Relaxed structures: Fm-3m SrS(100) on I-42d CuInTe2(110)

6 cells of SrS(100) on 2 of CuInTe2(110), with [011] along [1-10]; the film is strained by +3.0% and −2.9% in the plane and +0.2% along its normal. The learned potential PET-MAD placed the film on the substrate, for up to three pairs of terminations. DFT then relaxed up to 6 Å on each side of the interface, with the rest of the substrate held and the rest of the film rigid, and the same atoms of each slab alone.

The interface (22 Cu, 22 In, 36 S, 36 Sr and 44 Te atoms), relaxed in r2SCAN+rVV10:
160
Lattice="5.0725 7.1672 0 -10.1268 7.1672 0 0 0 53.76" pbc="T T F"
Te -5.306 6.181 6.788
Te 2.293 6.181 6.788
Te -0.016 2.795 6.899
Te -2.543 9.963 6.899
Cu -5.442 3.858 7.708
Cu 2.158 3.858 7.708
In -3.055 7.349 7.722
In 4.545 7.349 7.722
Cu -6.12 7.069 9.052
Cu 1.48 7.069 9.052
Te -6.368 9.681 9.116
Te 1.232 9.681 9.116
In -1.269 3.646 9.247
In -3.797 10.814 9.247
Te -8.665 6.422 9.417
Te -1.065 6.421 9.417
Te -4.971 6.36 11.268
Te 2.629 6.36 11.268
Cu -10.125 7.165 11.404
Cu -2.525 7.165 11.404
In -7.586 10.718 11.422
In 0.013 10.718 11.422
Te -0.085 2.565 11.571
Te -2.612 9.732 11.571
Te -1.348 6.149 13.466
Te -3.875 13.316 13.466
Cu -1.264 3.584 13.616
In -6.327 7.167 13.616
In 1.273 7.167 13.616
Cu -3.791 10.751 13.616
Te -3.711 2.81 13.766
Te -6.238 9.977 13.766
Te 0.089 2.81 15.661
Te -2.438 9.977 15.661
In 0 0 15.811
Cu -5.063 3.584 15.811
Cu 2.536 3.584 15.811
In -2.527 7.167 15.811
Te -5.148 6.149 15.961
Te 2.452 6.149 15.961
Te -6.412 9.732 17.856
Te 1.188 9.732 17.856
In -1.264 3.584 18.006
Cu -6.327 7.167 18.006
Cu 1.273 7.167 18.006
In -3.791 10.751 18.006
Te -8.774 6.394 18.156
Te -1.174 6.394 18.156
Te -4.974 6.394 20.051
Te 2.625 6.394 20.051
Cu 0 0 20.201
In -5.063 3.584 20.201
In 2.536 3.584 20.201
Cu -2.527 7.167 20.201
Te -0.085 2.565 20.352
Te -2.612 9.732 20.352
Te -1.348 6.149 22.246
Te -3.875 13.316 22.246
Cu -1.264 3.584 22.396
In -6.327 7.167 22.396
In 1.273 7.167 22.396
Cu -3.791 10.751 22.396
Te -3.711 2.81 22.547
Te -6.238 9.977 22.547
Te 0.081 2.832 24.421
Te -2.385 9.951 24.372
In -0.009 0.028 24.564
Cu 2.527 3.605 24.577
Te -5.059 6.1 24.667
Te 2.445 6.166 24.749
In -2.435 7.147 24.683
Cu 0.064 10.682 24.677
Te -6.373 9.705 26.562
In -3.789 10.794 26.634
In -1.445 3.574 26.665
Cu -6.213 7.137 26.663
Te -8.653 6.411 26.821
Te 1.096 9.617 26.785
Cu 1.263 6.972 26.908
Te -1.224 6.331 27.13
In 2.11 4.163 28.084
Cu -0.217 0.303 28.278
Te -4.996 6.478 28.773
Te -2.57 9.626 28.818
Te -0.068 2.699 28.998
In -5.181 3.765 29.087
Te 2.671 6.621 29.078
Cu -2.652 7.12 29.578
S -4.702 3.361 31.581
S -2.165 6.965 31.792
Sr -1.676 3.975 31.898
Sr 0.822 7.49 31.903
S -8.137 5.799 32.03
Sr -5.235 6.482 31.982
Sr -8.546 8.769 32.011
S -5.622 9.411 32.033
Sr -2.744 10.022 32.014
Sr -6.006 12.384 31.993
S -1.367 1.042 32.103
S 1.189 4.576 32.094
S -1.829 4.024 34.916
S -5.147 6.373 34.949
Sr -2.207 6.987 34.93
S 0.718 7.619 34.914
Sr -1.373 1.023 34.991
Sr -4.742 3.408 34.976
Sr 1.166 4.602 34.987
Sr -8.137 5.809 34.974
S -8.544 8.784 34.994
Sr -5.605 9.395 34.98
S -2.602 9.967 34.956
S -6.008 12.372 34.99
S -1.375 1.022 37.969
S -4.75 3.411 37.969
Sr -1.794 4.008 37.969
S 1.162 4.606 37.969
S -8.126 5.8 37.969
Sr -5.17 6.398 37.969
S -2.214 6.995 37.969
Sr 0.742 7.592 37.969
Sr -8.546 8.787 37.969
S -5.59 9.384 37.969
Sr -2.634 9.981 37.969
Sr -6.009 12.37 37.969
Sr -1.375 1.022 40.986
Sr -4.75 3.411 40.986
S -1.794 4.008 40.986
Sr 1.162 4.606 40.986
Sr -8.126 5.8 40.986
S -5.17 6.398 40.986
Sr -2.214 6.995 40.986
S 0.742 7.592 40.986
S -8.546 8.787 40.986
Sr -5.59 9.384 40.986
S -2.634 9.981 40.986
S -6.009 12.37 40.986
S -1.373 1.025 43.989
S -4.749 3.414 43.989
Sr -1.791 4.012 44.005
S 1.163 4.609 43.989
S -8.124 5.803 43.989
Sr -5.166 6.401 44.005
S -2.212 6.998 43.989
Sr 0.746 7.596 44.005
Sr -8.542 8.79 44.005
S -5.588 9.387 43.989
Sr -2.63 9.985 44.005
Sr -6.006 12.374 44.005
Sr -1.375 1.023 46.942
Sr -4.75 3.412 46.942
Sr 1.162 4.606 46.942
Sr -8.126 5.801 46.942
Sr -2.214 6.995 46.942
Sr -5.59 9.384 46.942
S -1.795 4.009 46.99
S -5.17 6.398 46.99
S 0.742 7.593 46.99
S -8.546 8.787 46.99
S -2.634 9.982 46.99
S -6.01 12.371 46.99

The strained slab of Fm-3m SrS(100) alone (36 S and 36 Sr atoms), relaxed in r2SCAN+rVV10:
72
Lattice="5.0725 7.1672 0 -10.1268 7.1672 0 0 0 28.8" pbc="T T F"
S -1.375 1.024 6.886
S -4.75 3.413 6.887
Sr -1.795 4.011 6.935
S 1.16 4.608 6.886
S -8.128 5.804 6.886
Sr -5.171 6.4 6.935
S -2.214 6.997 6.885
Sr 0.741 7.595 6.935
Sr -8.546 8.789 6.935
S -5.591 9.386 6.886
Sr -2.634 9.984 6.935
Sr -6.011 12.373 6.935
Sr -1.376 1.026 9.874
Sr -4.751 3.415 9.873
S -1.796 4.012 9.892
Sr 1.16 4.609 9.874
Sr -8.127 5.804 9.874
S -5.173 6.402 9.892
Sr -2.215 6.999 9.873
S 0.74 7.595 9.892
S -8.548 8.791 9.892
Sr -5.59 9.387 9.874
S -2.636 9.986 9.892
S -6.012 12.374 9.892
S -1.375 1.025 12.895
S -4.751 3.414 12.895
Sr -1.795 4.011 12.895
S 1.161 4.608 12.895
S -8.127 5.803 12.895
Sr -5.171 6.4 12.895
S -2.215 6.997 12.895
Sr 0.741 7.595 12.895
Sr -8.546 8.789 12.895
S -5.59 9.387 12.895
Sr -2.634 9.984 12.895
Sr -6.01 12.373 12.895
Sr -1.375 1.025 15.912
Sr -4.751 3.414 15.912
S -1.795 4.011 15.912
Sr 1.161 4.608 15.912
Sr -8.127 5.803 15.912
S -5.171 6.4 15.912
Sr -2.215 6.997 15.912
S 0.741 7.595 15.912
S -8.546 8.789 15.912
Sr -5.59 9.387 15.912
S -2.634 9.984 15.912
S -6.01 12.373 15.912
S -1.374 1.028 18.914
S -4.749 3.417 18.914
Sr -1.791 4.015 18.931
S 1.163 4.611 18.914
S -8.125 5.806 18.914
Sr -5.167 6.404 18.931
S -2.213 7 18.914
Sr 0.745 7.598 18.931
Sr -8.543 8.793 18.931
S -5.589 9.39 18.914
Sr -2.631 9.987 18.931
Sr -6.006 12.376 18.931
Sr -1.375 1.025 21.868
Sr -4.751 3.414 21.868
S -1.795 4.012 21.916
Sr 1.161 4.609 21.868
Sr -8.127 5.803 21.868
S -5.171 6.401 21.916
Sr -2.215 6.998 21.868
S 0.741 7.595 21.916
S -8.547 8.79 21.916
Sr -5.59 9.387 21.868
S -2.635 9.984 21.916
S -6.01 12.373 21.916
